Relaxed structures from a DFT study of one Ar atom on free-standing monolayer 1H-MoS2 with O in place of one S of the upper face

They can include metastable forms, forms that only their symmetry keeps from distorting, and reference structures, such as a clean host or a free molecule. Many lattices were held, and may come from another functional. Learned potentials proposed many of the starting structures, and made any amorphous part.

A sheet (1 Ar, 27 Mo, 1 O and 53 S atoms), relaxed in r2SCAN+rVV10:
82
Lattice="14.2902 8.2505 0 -14.2902 8.2505 0 0 0 17" pbc="T T F"
S 0 0 5.558
S -1.597 2.743 5.706
S 1.597 2.743 5.706
S -4.768 2.752 5.741
S 4.768 2.752 5.741
S -9.523 5.498 5.734
S -3.177 5.497 5.748
S 0 5.504 5.734
S 3.177 5.497 5.748
S 9.524 5.498 5.734
S -11.116 8.262 5.706
S -7.941 8.253 5.748
S 7.941 8.253 5.748
S 11.116 8.262 5.706
S -3.172 11.001 5.748
S 0 10.995 5.741
S 3.172 11.001 5.748
S -1.577 13.746 5.706
S 1.578 13.746 5.706
S -6.351 5.502 5.752
S 6.351 5.502 5.752
S -1.589 8.25 5.752
S 1.59 8.25 5.752
S -4.763 8.25 5.757
S 4.764 8.25 5.757
S -6.35 10.999 5.752
S 6.35 10.999 5.752
Mo -1.524 0.88 7.214
Mo 1.524 0.88 7.214
Mo 0 14.741 7.214
Mo -3.168 3.649 7.294
Mo 0 3.647 7.269
Mo 3.168 3.649 7.294
Mo -6.35 3.666 7.309
Mo 6.35 3.666 7.309
Mo -11.132 6.427 7.269
Mo -7.947 6.42 7.305
Mo -4.761 6.413 7.312
Mo -1.586 6.408 7.305
Mo 1.586 6.408 7.305
Mo 4.762 6.413 7.313
Mo 7.948 6.42 7.305
Mo 11.132 6.427 7.269
Mo -9.546 9.169 7.294
Mo -6.356 9.168 7.312
Mo -3.173 9.171 7.312
Mo 0 9.168 7.309
Mo 3.173 9.171 7.313
Mo 6.356 9.168 7.313
Mo 9.546 9.169 7.294
Mo -4.757 11.923 7.305
Mo -1.576 11.932 7.294
Mo 1.577 11.932 7.294
Mo 4.757 11.923 7.305
O 0 0 8.297
S -1.555 2.681 8.822
S 1.555 2.681 8.822
S -11.191 8.257 8.822
S 11.191 8.256 8.822
S -1.544 13.813 8.822
S 1.544 13.814 8.822
S -4.75 2.742 8.86
S 4.75 2.742 8.86
S -9.555 5.516 8.851
S -6.357 5.501 8.868
S -3.167 5.479 8.863
S 0 5.468 8.851
S 3.167 5.479 8.863
S 6.357 5.501 8.868
S 9.555 5.516 8.851
S -1.585 8.245 8.868
S 1.585 8.245 8.868
S -7.962 8.254 8.863
S -4.763 8.25 8.871
S 4.763 8.25 8.871
S 7.962 8.253 8.863
S -6.347 11.005 8.868
S -3.161 11.019 8.863
S 0 11.016 8.86
S 3.162 11.019 8.863
S 6.348 11.005 8.868
Ar -0.017 0.031 11.442

A sheet (1 Ar, 27 Mo, 1 O and 53 S atoms), relaxed in r2SCAN+rVV10:
82
Lattice="14.2902 8.2505 0 -14.2902 8.2505 0 0 0 17" pbc="T T F"
S 0 0 5.563
S -1.598 2.744 5.709
S 1.597 2.744 5.71
S -4.769 2.753 5.744
S 4.768 2.753 5.744
S -9.524 5.498 5.737
S -0.001 5.505 5.737
S 9.522 5.498 5.738
S -11.116 8.262 5.71
S 11.114 8.262 5.71
S -0.001 10.996 5.744
S -1.578 13.746 5.71
S 1.576 13.746 5.71
S -6.351 5.502 5.756
S -3.178 5.497 5.752
S 3.176 5.498 5.751
S 6.35 5.502 5.756
S -7.941 8.253 5.751
S -4.763 8.251 5.761
S -1.59 8.25 5.756
S 1.589 8.251 5.756
S 4.763 8.251 5.761
S 7.94 8.254 5.752
S -6.35 10.999 5.756
S -3.173 11.001 5.752
S 3.171 11.001 5.752
S 6.349 11 5.756
Mo -1.525 0.88 7.218
Mo 1.523 0.88 7.218
Mo -0.001 14.742 7.218
Mo -3.169 3.65 7.297
Mo -0.001 3.648 7.271
Mo 3.167 3.65 7.297
Mo -6.351 3.667 7.313
Mo 6.35 3.666 7.312
Mo -11.133 6.427 7.271
Mo -7.948 6.42 7.308
Mo -4.762 6.413 7.317
Mo -1.587 6.409 7.309
Mo 1.585 6.409 7.308
Mo 4.761 6.413 7.316
Mo 7.947 6.42 7.309
Mo 11.131 6.427 7.272
Mo -9.546 9.169 7.297
Mo -6.356 9.168 7.316
Mo -3.173 9.171 7.317
Mo -0.001 9.169 7.313
Mo 3.172 9.171 7.316
Mo 6.355 9.168 7.317
Mo 9.545 9.169 7.298
Mo -4.758 11.923 7.309
Mo -1.577 11.933 7.298
Mo 1.576 11.933 7.297
Mo 4.756 11.924 7.308
O -0.001 0 8.303
S -1.555 2.682 8.825
S 1.555 2.682 8.824
S -11.191 8.257 8.824
S 11.19 8.257 8.825
S -1.545 13.814 8.825
S 1.544 13.814 8.825
S -4.751 2.743 8.864
S 4.749 2.742 8.863
S -9.556 5.517 8.854
S -6.358 5.501 8.871
S -3.168 5.479 8.867
S 0 5.468 8.854
S 3.166 5.479 8.866
S 6.356 5.501 8.872
S 9.554 5.517 8.855
S -1.586 8.245 8.872
S 1.585 8.245 8.872
S -7.963 8.254 8.866
S -4.764 8.251 8.875
S 4.763 8.251 8.875
S 7.961 8.254 8.867
S -6.348 11.006 8.872
S -3.162 11.019 8.867
S -0.001 11.017 8.864
S 3.161 11.019 8.867
S 6.347 11.006 8.872
Ar -14.138 8.279 11.437
